Relaxed point defects in SeCa2P2Cd2 (R-3m)

Each is one defect in a periodic cell, named by the atoms that it adds and removes. Nearby atoms may have rearranged, and its site needn't be the most stable one. Unless it was free, the lattice is the bulk crystal's, which may come from another functional.

One Se vacancy (Ca18Cd18P18Se8), relaxed in r2SCAN:
62
Lattice="-2.1326 -6.1562 10.4535 -2.1326 1.2312 -20.907 14.9281 6.1562 -10.4535" pbc="T T T"
Cd 8.533 4.923 -25.165
P 6.402 3.691 -24.301
P 10.663 3.69 -24.289
Ca 4.267 2.461 -22.598
Ca 8.532 2.462 -22.593
Se 8.533 4.923 -20.906
Ca 6.398 3.694 -19.218
Ca 10.664 3.695 -19.221
P 4.264 2.465 -17.509
P 8.535 2.46 -17.533
Cd 6.401 1.234 -16.653
Cd 10.663 1.231 -16.661
Cd 2.13 1.233 -16.649
Cd 12.794 4.923 -16.647
Cd -2.133 -1.234 -14.714
Cd 2.133 -1.231 -14.706
Cd 4.266 2.467 -14.707
Cd 8.533 2.461 -14.717
P 6.401 1.231 -13.852
P 10.665 1.23 -13.853
P -0.003 -2.466 -13.842
P 2.134 1.235 -13.842
P 12.799 4.927 -13.835
Ca -2.132 -3.693 -12.14
Ca 0 0 -12.144
Ca 4.267 -0.001 -12.144
Ca 8.531 0.001 -12.144
Ca 10.663 3.693 -12.144
Se -2.134 -1.234 -10.453
Se 2.133 -1.232 -10.454
Se 8.529 2.463 -10.453
Ca 0 -2.461 -8.763
Ca 2.132 1.23 -8.763
Ca 6.396 1.233 -8.763
Ca 10.663 1.231 -8.763
Ca 12.795 4.924 -8.767
P -2.136 -3.696 -7.072
P -0.002 0.001 -7.054
P 4.262 0 -7.055
P 8.529 -0.004 -7.065
P 10.666 3.697 -7.065
Cd 2.13 -1.23 -6.19
Cd 6.397 -1.235 -6.2
Cd 8.53 2.463 -6.201
Cd 12.796 2.465 -6.193
Cd -2.131 -3.692 -4.26
Cd 4.262 -0.003 -4.254
Cd 8.533 -0.002 -4.258
Cd 0 0 -4.246
P 2.128 -1.229 -3.374
P 6.399 -1.234 -3.398
Ca -0.001 -2.464 -1.686
Ca 4.265 -2.463 -1.689
Se -2.131 -3.691 0
Se 2.13 -3.691 -0.001
Se 4.262 0.001 -0.001
Se 8.534 -0.001 0.001
Ca 2.131 -1.23 1.686
Ca 6.395 -1.23 1.691
P 0 -2.459 3.382
P 4.261 -2.46 3.394
Cd 2.13 -3.692 4.258
